Relaxed surfaces of GeNi4O6 (C2/m)

Miller indices refer to the conventional cell with roughly a = 5.1 Å, b = 8.8 Å, c = 5.1 Å, beta = 109.5°. A slab's termination, or an adsorbate's site, needn't be the most stable one. Unless it was free, the lattice is the bulk crystal's, which may come from another functional.

A (131) slab (6 Ge, 24 Ni and 36 O atoms), relaxed in r2SCAN+U:
66
Lattice="6.4986 0 0 2.573 7.9739 0 0 0 24.5234" pbc="T T F"
O 4.742 5.046 6.889
Ni 5.653 0.367 7.079
O 6.047 2.388 7.1
Ni 4.188 2.958 7.102
O 2.369 3.883 7.077
O 7.595 6.169 7.096
Ni 5.514 6.947 7.105
O 3.502 7.334 7.102
O 3.707 0.877 7.243
Ni 6.798 4.227 7.158
Ge 3.006 5.583 7.287
O 5.485 0.303 9.086
Ge 3.628 0.926 9.135
Ni 6.228 2.266 9.108
Ni 2.324 3.547 9.138
O 2.892 5.635 9.128
O 5.592 7.12 9.145
O 1.77 1.518 9.239
O 4.188 2.706 9.184
Ni 7.453 6.254 9.178
Ni 3.548 7.611 9.227
O 6.924 4.224 9.275
O 3.584 0.935 11.1
O 6.293 2.447 11.209
O 2.229 3.608 11.153
Ge 6.882 4.21 11.231
Ni 3.022 5.519 11.216
O 7.477 5.978 11.238
Ni 5.61 6.861 11.194
Ni 1.668 1.562 11.259
Ni 4.251 2.886 11.268
O 5.034 4.805 11.313
O 3.696 7.476 11.352
O 6.851 4.23 13.171
O 5.513 6.902 13.21
Ni 3.723 0.847 13.255
O 1.681 1.286 13.314
Ni 6.306 2.171 13.265
Ni 4.937 4.845 13.33
O 3.07 5.729 13.285
Ni 7.525 6.187 13.307
Ge 3.665 7.497 13.293
O 5.745 0.125 13.37
O 4.39 2.798 13.424
O 3.623 7.483 15.248
O 3.786 1.027 15.339
O 6.204 2.214 15.285
Ni 6.999 4.096 15.296
Ni 3.094 5.453 15.346
Ni 5.65 0.186 15.385
Ni 1.746 1.467 15.415
Ge 4.346 2.807 15.388
O 2.489 3.43 15.437
O 4.955 4.587 15.378
O 7.655 6.072 15.395
Ge 7.541 6.124 17.236
O 4.267 2.856 17.28
Ni 3.785 0.775 17.422
O 1.927 1.345 17.423
Ni 2.322 3.366 17.445
O 7.046 4.372 17.421
Ni 5.033 4.76 17.419
O 2.952 5.538 17.428
Ni 3.749 7.48 17.365
O 8.178 7.824 17.446
O 5.805 6.661 17.635

A (10-1) slab (10 Ge, 40 Ni and 60 O atoms), relaxed in r2SCAN+U:
110
Lattice="5.8937 0 0 0.0054 17.3121 0 0 0 22.8184" pbc="T T F"
O 2.848 4.332 6.91
O 2.85 12.988 6.91
O 5.631 1.415 7.207
Ni 1.511 2.826 7.23
Ni 1.51 5.838 7.231
O 5.635 7.243 7.208
O 5.634 10.071 7.207
Ni 1.513 11.482 7.23
Ni 1.513 14.494 7.231
O 5.638 15.899 7.208
Ge 4.382 0.002 7.333
O 3.06 1.408 7.283
Ni 4.315 2.941 7.268
Ni 4.316 5.721 7.271
O 3.062 7.254 7.277
Ge 4.385 8.658 7.333
O 3.062 10.065 7.283
Ni 4.318 11.597 7.268
Ni 4.319 14.377 7.271
O 3.065 15.91 7.277
O 0.007 4.33 7.39
O 0.01 12.987 7.39
O 4.378 0 9.18
O 4.381 8.656 9.18
Ni 5.892 1.401 9.306
Ni 2.947 1.497 9.334
O 1.337 2.914 9.259
O 4.569 2.931 9.34
Ge 0.012 4.328 9.286
O 1.337 5.74 9.263
O 4.569 5.726 9.346
Ni 2.95 7.159 9.331
Ni 5.894 7.255 9.305
Ni 5.895 10.057 9.306
Ni 2.95 10.153 9.334
O 1.339 11.57 9.259
O 4.572 11.587 9.34
Ge 0.015 12.984 9.286
O 1.34 14.396 9.263
O 4.571 14.382 9.346
Ni 2.953 15.815 9.331
Ni 5.896 15.912 9.305
O 1.507 0 9.553
O 1.51 8.656 9.553
O 0.022 4.326 11.163
O 0.025 12.982 11.163
O 0.191 1.429 11.432
O 2.847 1.427 11.391
Ni 4.467 2.837 11.408
Ni 1.52 2.936 11.409
Ni 1.52 5.717 11.41
Ni 4.467 5.816 11.411
O 0.193 7.226 11.428
O 2.849 7.223 11.386
Ge 1.521 8.654 11.409
O 0.194 10.085 11.432
O 2.85 10.083 11.391
Ni 4.47 11.493 11.408
Ni 1.522 11.592 11.409
Ni 1.523 14.373 11.41
Ni 4.469 14.472 11.411
O 0.196 15.882 11.428
O 2.852 15.879 11.386
Ge 1.524 17.31 11.409
O 3.018 4.326 11.656
O 3.021 12.982 11.656
O 1.533 8.653 13.266
O 1.535 17.309 13.266
Ni 3.04 1.397 13.514
Ni 0.09 1.493 13.488
O 4.365 2.926 13.473
Ge 3.028 4.324 13.533
O 4.365 5.721 13.478
Ni 0.093 7.156 13.484
Ni 3.042 7.252 13.513
Ni 0.092 10.149 13.488
Ni 3.043 10.053 13.514
O 4.368 11.582 13.473
Ge 3.03 12.98 13.533
O 4.367 14.377 13.478
Ni 0.096 15.812 13.484
Ni 3.044 15.908 13.513
O 1.703 2.913 13.556
O 1.703 5.738 13.56
O 4.555 8.652 13.639
O 1.706 11.569 13.556
O 1.706 14.394 13.56
O 4.558 17.308 13.639
O 3.033 4.322 15.429
O 3.035 12.978 15.429
O 5.872 1.399 15.542
Ni 4.618 2.932 15.547
O 5.874 7.244 15.536
Ge 4.551 8.65 15.485
O 5.874 10.055 15.542
Ni 4.62 11.588 15.547
O 5.877 15.9 15.536
Ge 4.554 17.306 15.485
O 3.298 1.41 15.61
Ni 1.53 2.815 15.587
Ni 4.619 5.712 15.55
Ni 1.529 5.826 15.588
O 3.302 7.237 15.611
O 3.301 10.066 15.61
Ni 1.533 11.471 15.587
Ni 4.621 14.368 15.55
Ni 1.532 14.483 15.588
O 3.305 15.893 15.611
O 0.192 4.321 15.909
O 0.195 12.977 15.909

A (110) slab (6 Ge, 24 Ni and 36 O atoms), relaxed in r2SCAN+U:
66
Lattice="6.4986 0 0 0.041 7.7485 0 0 0 25.7478" pbc="T T F"
O 6.241 0.285 7.071
O 3.012 4.16 7.071
Ni 4.821 3.54 7.295
Ni 1.592 7.414 7.295
O 0.191 2.978 7.721
O 3.461 6.852 7.721
Ni 2.206 2.617 7.96
Ni 5.476 6.491 7.96
O 4.285 1.946 8.364
O 1.057 5.82 8.364
Ge 6.165 1.415 8.553
Ge 2.936 5.289 8.553
O 1.545 0.924 8.835
O 4.814 4.798 8.835
Ni 3.506 0.324 9.382
Ni 0.277 4.198 9.382
O 2.344 3.815 9.589
O 5.614 7.69 9.589
Ni 4.199 3.067 10.076
Ni 0.97 6.941 10.076
O 6.104 2.47 10.27
O 2.875 6.344 10.27
O 3.652 1.393 11.233
O 0.423 5.267 11.233
Ni 5.575 0.796 11.435
Ni 2.347 4.67 11.435
O 0.945 0.066 11.948
O 4.215 3.94 11.948
Ni 6.255 3.525 12.135
Ni 3.026 7.399 12.135
O 1.769 2.983 12.622
O 5.039 6.857 12.622
Ge 3.618 2.436 12.874
Ge 0.389 6.31 12.874
O 5.467 1.889 13.126
O 2.238 5.763 13.126
Ni 0.981 1.347 13.612
Ni 4.251 5.221 13.612
O 3.021 0.931 13.8
O 6.291 4.806 13.8
Ni 4.89 0.202 14.313
Ni 1.661 4.076 14.313
O 3.584 3.479 14.515
O 0.355 7.353 14.515
O 1.133 2.402 15.478
O 4.402 6.276 15.478
Ni 3.037 1.805 15.672
Ni 6.307 5.679 15.672
O 4.892 1.056 16.159
O 1.663 4.931 16.159
Ni 0.461 0.674 16.366
Ni 3.73 4.548 16.366
O 2.422 0.074 16.913
O 5.692 3.948 16.913
Ge 1.071 3.457 17.195
Ge 4.341 7.331 17.195
O 2.951 2.926 17.384
O 6.221 6.8 17.384
Ni 5.03 2.255 17.788
Ni 1.801 6.129 17.788
O 0.547 1.894 18.027
O 3.817 5.768 18.027
Ni 2.415 1.332 18.452
Ni 5.685 5.206 18.452
O 4.224 0.712 18.677
O 0.996 4.586 18.677

A (31-3) slab (8 Ge, 32 Ni and 48 O atoms), relaxed in r2SCAN+U:
88
Lattice="5.8937 0 0 -1.5146 13.1536 0 0 0 24.56" pbc="T T F"
O 0.057 4.891 6.976
Ni 4.439 6.069 7.162
Ni 1.329 6.44 7.181
O -0.288 7.635 7.217
O 3.055 7.45 7.271
Ge 4.35 8.943 7.614
O -0.285 10.317 7.697
O 4.346 0.017 7.829
O 3.021 10.249 7.753
Ni 1.474 11.663 7.927
Ni 4.284 11.787 8.003
O 0.003 13.094 8.316
Ni -0.047 1.311 8.388
Ni 3.027 1.473 8.373
O 1.349 2.787 8.555
O 4.598 2.824 8.599
Ge 0.084 4.159 8.652
O 1.37 5.733 9.045
O 4.529 5.705 9.113
Ni 2.952 7.063 9.354
Ni -0.029 7.172 9.394
O 4.353 8.588 9.417
O 1.49 8.516 9.799
Ni -0.012 9.933 9.785
Ni 2.924 10.034 9.83
O 1.331 11.42 9.951
O 4.558 11.43 10.039
Ge 0.019 12.822 10.193
O 0.197 1.035 10.444
O 2.865 1.049 10.377
Ni 4.499 2.487 10.61
Ni 1.528 2.559 10.611
O 0.04 3.99 10.563
O 3.04 3.902 11.084
Ni 1.513 5.316 11.105
Ni 4.491 5.387 11.109
O 0.18 6.812 11.428
O 2.845 6.826 11.384
Ge 1.52 8.21 11.64
O 2.84 9.622 11.84
O 0.177 9.609 11.893
O 0.023 12.527 12.043
Ni 4.469 11.008 12.068
Ni 1.507 11.104 12.098
Ni 3.053 0.709 12.462
Ni 0.091 0.805 12.492
O 3.022 12.44 12.517
O 1.719 2.191 12.72
O 4.383 2.204 12.667
Ge 3.04 3.603 12.92
O 4.38 5.001 13.133
O 1.715 4.987 13.176
Ni 0.069 6.425 13.451
Ni 3.047 6.497 13.455
O 1.52 7.911 13.476
Ni 0.061 9.326 13.95
Ni 3.032 9.254 13.949
O 4.52 7.823 13.997
O 4.363 10.778 14.116
O 1.695 10.764 14.183
Ge 3.026 12.144 14.367
O 0.002 0.383 14.521
O 3.229 0.393 14.609
Ni 1.636 1.779 14.73
Ni 4.572 1.88 14.775
O 3.07 3.297 14.761
O 0.207 3.225 15.143
Ni 4.589 4.641 15.166
Ni 1.608 4.749 15.206
O 0.03 6.108 15.448
O 3.19 6.08 15.515
Ge 4.476 7.653 15.908
O -0.038 8.988 15.961
O 3.211 9.026 16.005
Ni 1.533 10.34 16.187
Ni 4.607 10.502 16.172
O 3.042 11.872 16.244
Ni 0.276 0.026 16.557
Ni 3.085 0.15 16.633
O 0.214 11.795 16.731
O 1.538 1.564 16.807
O 4.844 1.495 16.863
Ge 0.21 2.87 16.946
O 4.849 4.177 17.344
O 1.505 4.363 17.288
Ni 3.232 5.372 17.379
Ni 0.121 5.744 17.398
O 4.503 6.921 17.584

A (11-1) slab (4 Ge, 16 Ni and 24 O atoms), relaxed in r2SCAN+U:
44
Lattice="5.0411 0 0 1.7771 5.6194 0 0 0 28.6502" pbc="T T F"
O 3.801 1.717 7.038
Ni 5.311 2.799 7.505
Ni 4.745 0.039 7.632
O 1.882 3.755 8.013
O 1.236 1.198 8.111
Ge 2.828 2.052 8.552
O 3.68 0.399 9.296
O 4.413 3.012 9.297
Ni 6.154 4.116 9.92
Ni 5.361 1.329 9.991
O 2.096 2.334 10.3
O 2.739 5.14 10.764
Ni 2.715 0.549 11.153
Ni 3.671 3.325 11.19
O 5.399 4.478 11.807
O 4.399 1.415 11.855
Ge 1.964 5.368 12.444
O 2.79 3.71 13.028
O 1.792 0.643 13.078
Ni 3.499 1.797 13.673
Ni 4.481 4.576 13.714
O 6.229 5.607 14.119
O 5.128 2.79 14.531
Ni 1.834 3.821 14.937
Ni 1.039 0.98 14.978
O 2.746 2.135 15.573
O 3.525 4.687 15.623
Ge 4.351 3.029 16.207
O 5.18 1.363 16.796
O 5.957 3.92 16.843
Ni 1.823 2.229 17.498
Ni 2.644 5.072 17.461
O 3.576 3.258 17.887
O 2.442 0.444 18.35
Ni 4.219 1.449 18.659
Ni 5.202 4.282 18.73
O 0.858 2.379 19.354
O 1.902 5.385 19.354
Ge 1.71 0.726 20.099
O 3.302 1.58 20.539
O 4.433 4.643 20.637
Ni 4.834 2.739 21.018
Ni 6.045 5.598 21.145
O 0.736 1.062 21.613

A (021) slab (8 Ge, 32 Ni and 48 O atoms), relaxed in r2SCAN+U:
88
Lattice="6.4986 0 0 -1.3936 10.2532 0 0 0 26.4449" pbc="T T F"
O 6.083 1.958 7.136
O 5.386 7.085 7.136
Ni 4.326 2.492 7.411
Ni 3.629 7.618 7.411
O 2.422 3.13 7.694
O 1.726 8.257 7.694
Ni 0.361 3.507 7.881
Ni -0.336 8.633 7.881
O 4.71 4.317 8.032
O 4.013 9.443 8.032
O 1.849 0.087 8.637
Ge 2.999 4.617 8.585
O 1.152 5.213 8.637
Ge 2.302 9.744 8.585
Ni 6.237 0.888 8.766
Ni 5.54 6.014 8.766
O 4.17 1.217 9.073
O 3.473 6.344 9.073
Ni 2.325 1.993 9.41
Ni 1.628 7.12 9.41
O 0.442 2.578 9.84
O -0.255 7.705 9.84
O 2.897 3.957 10.295
O 2.2 9.084 10.295
Ni 0.942 4.472 10.569
Ni 0.245 9.598 10.569
O 6.283 0.18 10.867
O 5.587 5.306 10.867
Ni 4.256 0.587 11.155
Ni 3.56 5.713 11.155
O 2.235 1.251 11.288
O 1.539 6.378 11.288
Ge 0.386 1.781 11.595
Ge -0.311 6.908 11.595
O 5.035 2.301 11.933
O 4.338 7.428 11.933
Ni 3.018 2.996 12.137
Ni 2.321 8.123 12.137
O 0.975 3.392 12.342
O 0.278 8.518 12.342
Ni 5.603 4.224 12.642
Ni 4.906 9.351 12.642
O 3.694 4.733 13.055
O 2.998 9.859 13.055
O 0.354 1.011 13.39
O -0.343 6.137 13.39
Ni 4.944 1.519 13.803
Ni 4.248 6.646 13.803
O 3.073 2.352 14.103
O 2.377 7.478 14.103
Ni 1.03 2.747 14.308
Ni 0.334 7.874 14.308
O 5.512 3.442 14.512
O 4.816 8.569 14.512
Ge 3.662 3.962 14.85
Ge 2.966 9.089 14.85
O 1.813 4.492 15.157
O 1.116 9.619 15.157
Ni 0.489 0.03 15.29
Ni -0.208 5.157 15.29
O 4.96 0.437 15.578
O 4.264 5.564 15.578
Ni 3.106 1.272 15.876
Ni 2.41 6.398 15.876
O 1.152 1.786 16.15
O 0.455 6.913 16.15
O 3.607 3.165 16.605
O 2.91 8.292 16.605
Ni 1.724 3.75 17.035
Ni 1.027 8.877 17.035
O -0.121 4.526 17.372
O -0.818 9.653 17.372
Ni 4.31 4.856 17.679
Ni 3.614 9.982 17.679
O 2.897 0.53 17.808
O 2.2 5.657 17.808
Ge 1.05 1.126 17.86
Ge 0.353 6.253 17.86
O 5.837 1.427 18.413
O 5.14 6.553 18.413
Ni 3.687 2.237 18.564
Ni 2.991 7.363 18.564
O 1.626 2.613 18.751
O 0.929 7.74 18.751
Ni -0.278 3.252 19.034
Ni -0.974 8.378 19.034
O 4.465 3.785 19.309
O 3.768 8.912 19.309

A (33-1) slab (8 Ge, 32 Ni and 48 O atoms), relaxed in r2SCAN+U:
88
Lattice="5.0411 0 0 -0.0257 14.3135 0 0 0 27.3549" pbc="T T F"
O 2.13 0.988 7.21
Ni 3.729 14.276 7.181
O 0.234 13.11 7.34
Ge 1.238 14.199 8.417
Ni 2.857 2.281 8.511
O 4.67 1.107 8.588
Ni 4.752 4.813 8.563
O 2.822 13.19 8.586
O 1.335 3.682 8.651
O 3.131 5.858 8.659
Ni 4.393 12.027 8.706
O 1.986 1.038 9.836
O 3.772 3.612 9.801
Ge 2.214 4.757 9.86
Ni 0.434 2.362 9.984
O 0.595 5.899 10.013
Ni 3.826 7.106 9.987
O 0.394 13.198 9.966
Ni 3.773 0.027 10.053
Ni 0.68 9.582 10.068
O 4.082 10.631 10.081
O 2.28 8.466 10.161
O 1.363 3.674 11.319
O 2.968 5.812 11.271
O 4.694 8.421 11.289
Ge 3.13 9.543 11.394
Ni 4.732 4.756 11.456
Ni 1.371 7.134 11.479
O 1.536 10.641 11.517
Ni 4.817 11.955 11.489
Ni 1.391 14.298 11.451
O 4.77 1.084 11.602
O 3.159 13.205 11.697
O 2.266 8.437 12.832
O 3.878 10.584 12.758
Ni 0.667 2.374 12.893
Ni 2.327 4.734 12.867
O 0.516 13.212 12.918
Ge 3.968 0.005 12.971
O 2.364 1.084 13.042
O 0.642 5.86 12.995
Ni 0.596 9.546 12.983
Ni 2.236 11.932 13.005
O 4.087 3.667 13.08
O 4.748 1.081 14.275
O 1.429 3.665 14.313
Ni 1.531 7.13 14.35
Ge 4.866 4.743 14.385
O 3.252 5.85 14.437
Ni 3.171 9.516 14.372
O 3.126 13.202 14.36
Ni 1.467 0.014 14.488
Ni 3.126 2.375 14.462
O 1.501 10.625 14.522
O 4.931 8.478 14.597
O 0.609 5.857 15.658
O 4.065 3.664 15.753
O 2.231 8.421 15.837
Ni 2.377 4.764 15.905
Ni 3.991 7.107 15.866
Ni 2.397 11.928 15.876
Ni 4.077 14.306 15.9
O 2.431 1.075 16.036
Ge 0.638 9.518 15.961
O 4.115 10.641 16.066
O 0.8 13.25 16.084
O 1.488 10.596 17.194
Ni 0.021 4.721 17.302
O 4.726 8.431 17.274
Ni 3.087 9.48 17.286
O 3.172 13.163 17.342
Ni 3.359 2.386 17.371
O 3.374 5.864 17.389
Ni 4.983 11.955 17.368
O 1.808 3.71 17.519
Ge 1.553 14.304 17.495
O 0.021 1.136 17.554
Ni 4.416 7.035 18.649
O 2.459 1.066 18.705
O 0.637 13.203 18.696
Ni 0.937 2.467 18.844
O 4.165 3.641 18.767
O 0.946 5.871 18.769
Ni 4.056 14.248 18.792
Ge 2.529 4.863 18.939
O 3.534 5.951 20.015
O 1.664 3.76 20.145
Ni 0.039 4.785 20.175
